Relaxed point defects in Al5As3Se3 (Cm)

Each is one defect in a periodic cell, named by the atoms that it adds and removes. Nearby atoms may have rearranged, and its site needn't be the most stable one. Unless it was free, the lattice is the bulk crystal's, which may come from another functional.

One Al vacancy (Al29As18Se18), relaxed in r2SCAN:
65
Lattice="-10.2519 -5.9384 0.0179 -10.2519 5.9384 0.0179 -15.9252 0 -12.9034" pbc="T T T"
As -22.704 -4.012 -10.519
As -26.171 -2.001 -10.451
As -19.307 -1.947 -10.49
Se -29.547 0.001 -10.471
Se -22.765 0.001 -10.516
As -19.307 1.949 -10.489
As -26.17 2.002 -10.451
As -22.704 4.012 -10.519
Se -15.591 0.001 -9.824
Al -20.456 -3.961 -9.655
Al -23.846 -2.042 -9.661
Al -23.846 2.044 -9.661
Al -20.455 3.963 -9.655
Al -17.046 -1.977 -9.536
Al -27.301 0.001 -9.501
Al -20.517 0.001 -9.548
Al -17.046 1.978 -9.536
As -13.995 0.001 -7.888
Se -20.569 -4.026 -7.216
Se -23.93 -1.97 -7.227
As -20.314 0.001 -7.165
Se -23.93 1.972 -7.227
Se -20.569 4.029 -7.216
Se -17.217 -1.995 -7.131
As -27.119 0.001 -7.11
Se -17.218 1.997 -7.131
Al -14.856 -1.919 -6.574
Al -14.856 1.922 -6.574
Al -18.233 -4.102 -6.466
Al -21.587 -1.91 -6.497
Al -21.588 1.912 -6.497
Al -18.233 4.104 -6.466
As -14.792 -1.951 -4.098
Se -11.398 0.001 -4.057
As -14.792 1.953 -4.098
As -18.234 -3.974 -4.001
As -21.634 -1.979 -4.018
Se -25.006 0.001 -4.048
Se -18.245 0.001 -4.032
As -21.634 1.981 -4.018
As -18.233 3.975 -4.001
Al -15.904 -3.963 -3.22
Al -12.512 -1.978 -3.178
Al -12.512 1.98 -3.178
Al -15.903 3.965 -3.219
Al -19.344 -1.98 -3.133
Al -15.967 0.001 -3.112
Al -19.344 1.982 -3.133
Al -22.76 0.001 -3.036
Al -9.128 0.001 -3.048
Se -12.515 -1.944 -0.752
Se -5.642 -1.931 -0.818
As -15.687 0.001 -0.753
Se -12.515 1.946 -0.752
Se -5.642 1.933 -0.818
Se -9.07 -3.996 -0.73
As -8.893 0.001 -0.678
As -1.981 0.001 -0.689
Se -9.07 3.998 -0.731
Al -13.563 -4.05 -0.046
Al -16.946 -1.908 -0.035
Al -10.166 -1.915 -0.024
Al -16.946 1.91 -0.034
Al -10.166 1.916 -0.024
Al -13.562 4.052 -0.046
